Relaxed crystal structures

Mo2Tc (P-3m1), relaxed in r2SCAN:
{"group": "P-3m1", "cell": {"a": 4.397, "c": 2.725}, "sites": [["Tc", "1a", 0, 0, 0], ["Mo", "2d", "1/3", "2/3", 0.3389]]}

Mo2Tc (I4/mmm), no spin, relaxed in r2SCAN:
{"group": "I4/mmm", "cell": {"a": 3.126, "c": 9.352}, "sites": [["Tc", "2a", 0, 0, 0], ["Mo", "4e", 0, 0, 0.3317]]}

Mo2Re (P-3m1), relaxed in r2SCAN:
{"group": "P-3m1", "cell": {"a": 4.426, "c": 2.711}, "sites": [["Re", "1a", 0, 0, 0], ["Mo", "2d", "1/3", "2/3", 0.3313]]}

Pb2Bi (P-3m1), relaxed in r2SCAN:
{"group": "P-3m1", "cell": {"a": 3.535, "c": 8.678}, "sites": [["Bi", "1a", 0, 0, 0], ["Pb", "2d", "1/3", "2/3", 0.3352]]}

TiNb2 (Fd-3m), relaxed in r2SCAN:
{"group": "Fd-3m", "origin": 2, "cell": {"a": 7.661}, "sites": [["Ti", "8a", 0.125, 0.125, 0.125], ["Nb", "16d", 0.5, 0.5, 0.5]]}
